Relaxed structures from a DFT study of the gas-phase abstraction Ga(C2H5)3 + H → Ga(C2H4)(C2H5)2 + H2

They can include metastable forms and fragments. Learned potentials proposed many of the starting structures.

A free molecule (6 C, 1 Ga and 14 H atoms, doublet), relaxed in ωB97X-D3(BJ):
21
pbc="F F F"
Ga -0.242 0.251 0.073
C 1.383 -1.029 0.647
H 1.046 -1.744 1.405
H 2.26 -0.427 0.903
C 1.04 -1.24 -0.736
H 0.461 -2.125 -1.016
H 1.676 -0.809 -1.517
C 0.304 2.107 -0.314
H 0.221 2.685 0.624
H -0.44 2.552 -0.996
C 1.713 2.25 -0.899
H 1.804 1.729 -1.866
H 2.478 1.821 -0.231
H 1.99 3.304 -1.072
C -2.013 -0.407 0.643
H -2.225 0.017 1.64
H -2.776 0.028 -0.026
C -2.146 -1.933 0.678
H -2 -2.376 -0.321
H -1.397 -2.392 1.345
H -3.138 -2.259 1.035

The reactants' complex (6 C, 1 Ga and 16 H atoms, doublet), relaxed in ωB97X-D3(BJ):
23
pbc="F F F"
Ga -0.867 -0.254 0.618
C 0.054 -2.012 0.634
H -0.745 -2.756 0.816
H 0.439 -2.242 -0.374
C 1.155 -2.176 1.686
H 0.792 -1.92 2.695
H 1.549 -3.207 1.731
H 2.017 -1.518 1.481
C -1.813 0.36 -1.015
H -2.792 -0.156 -0.993
H -1.301 -0.029 -1.912
C -2.033 1.871 -1.127
H -2.667 2.145 -1.989
H -1.081 2.415 -1.25
H -2.518 2.277 -0.223
C 1.174 1.164 0.346
H 1.598 0.802 1.289
H 0.589 2.089 0.403
C 1.788 0.756 -0.947
H 2.081 -0.305 -0.943
H 1.111 0.935 -1.796
H 2.708 1.346 -1.135
H -1.241 0.417 2.007
